Relaxed surfaces of Be2Ni2P (P3m1)

Miller indices refer to the conventional cell with roughly a = 3.6 Å, c = 4.4 Å. A slab's termination, or an adsorbate's site, needn't be the most stable one. Unless it was free, the lattice is the bulk crystal's, which may come from another functional.

A (0001) slab (8 Be, 8 Ni and 4 P atoms), relaxed in r2SCAN with the first 10 atoms held:
20
Lattice="3.6467 0 0 -1.8233 3.1581 0 0 0 30.4898" pbc="T T F"
P 0 2.105 11.438
Ni 1.823 1.053 12.347
Be 0 0 13.179
Ni 0 2.105 13.708
Be 1.823 1.053 14.603
P 0 2.105 15.886
Ni 1.823 1.053 16.795
Be 0 0 17.628
Ni 0 2.105 18.156
Be 1.823 1.053 19.052
P 0 2.105 7.089
Ni 1.823 1.053 7.824
Be 0 0 8.55
Ni 0 2.105 9.279
Be 1.823 1.053 10.134
P 0 2.105 20.362
Ni 1.823 1.053 21.214
Ni 0 2.105 22.589
Be 0 0 22.876
Be 1.823 1.053 23.433

A (11-20) slab (12 Be, 12 Ni and 6 P atoms), relaxed in r2SCAN:
30
Lattice="4.4482 0 0 0 6.3163 0 0 0 23.0967" pbc="T T F"
Ni 0.482 4.261 6.936
P 2.672 4.173 6.961
Be 4.262 0.052 7.066
Be 1.444 2.219 7.19
Ni 3.646 2.191 7.184
Be 1.425 5.227 8.746
Ni 0.554 1.017 8.831
P 2.712 0.999 8.761
Be 0.116 3.184 8.829
Ni 3.616 5.221 8.841
Be 1.446 2.084 10.645
Ni 3.632 2.074 10.605
Ni 0.547 4.196 10.649
Be 4.441 6.284 10.646
P 2.719 4.189 10.661
Ni 0.547 1.038 12.448
P 2.719 1.031 12.436
Be 4.441 3.126 12.451
Be 1.446 5.242 12.451
Ni 3.632 5.233 12.492
Be 0.116 0.026 14.268
Ni 3.616 2.062 14.255
Ni 0.554 4.175 14.265
P 2.712 4.158 14.336
Be 1.425 2.069 14.351
Ni 3.646 5.349 15.912
Be 1.444 5.377 15.907
Be 4.262 3.21 16.03
P 2.672 1.015 16.136
Ni 0.482 1.103 16.161

A (01-11) slab (12 Be, 12 Ni and 6 P atoms), relaxed in r2SCAN with the first 10 atoms held:
30
Lattice="3.6467 0 0 -1.8233 5.4553 0 0 0 28.4567" pbc="T T F"
P 0 1.017 12.14
Ni 1.823 2.368 12.473
Be 0 3.656 12.849
Ni 1.823 4.696 13.401
Be 1.823 0.581 13.741
P 1.823 2.846 14.715
Ni 0 4.196 15.048
Be 0 0.029 15.424
Ni 1.823 1.069 15.976
Be 0 2.409 16.316
P 1.823 2.917 7.212
Ni 0 4.104 7.445
Be 1.823 5.299 7.741
Ni 1.823 0.996 8.199
Be 0 2.288 8.566
P 0 4.675 9.602
Ni 0 0.551 9.927
Be 1.823 1.872 10.195
Ni 0 2.874 10.826
Be 1.823 4.204 11.169
P 0 4.675 17.294
Ni 0 0.57 17.651
Be 1.823 1.924 17.92
Ni 0 2.879 18.52
Be 1.823 4.169 18.805
P 0 1.11 20.017
Ni 1.823 2.339 20.11
Be 0 3.475 20.688
Ni 1.823 4.619 20.939
Be 1.823 0.305 20.963

A (10-10) slab (10 Be, 10 Ni and 5 P atoms), relaxed in r2SCAN with the first 8 atoms held:
25
Lattice="3.6467 0 0 0 4.4482 0 0 0 28.718" pbc="T T F"
Be 0 4.447 12.254
Ni 1.823 0.528 13.306
P 1.823 2.706 13.306
Be 0 1.423 14.359
Ni 0 3.615 14.359
Be 1.823 4.447 15.412
Ni 0 0.528 16.464
P 0 2.706 16.464
Ni 1.823 0.458 6.983
P 1.823 2.641 7.127
Be 0 1.372 8.008
Ni 0 3.562 8.069
Be 1.823 0.01 9.061
Ni 0 0.525 10.151
P 0 2.701 10.158
Be 1.823 1.422 11.194
Ni 1.823 3.612 11.198
Be 1.823 1.439 17.475
Ni 1.823 3.627 17.544
Be 0 0.132 18.541
Ni 1.823 0.57 19.597
P 1.823 2.706 19.705
Be 0 1.449 20.564
Ni 0 3.672 20.567
Be 1.823 4.097 21.526
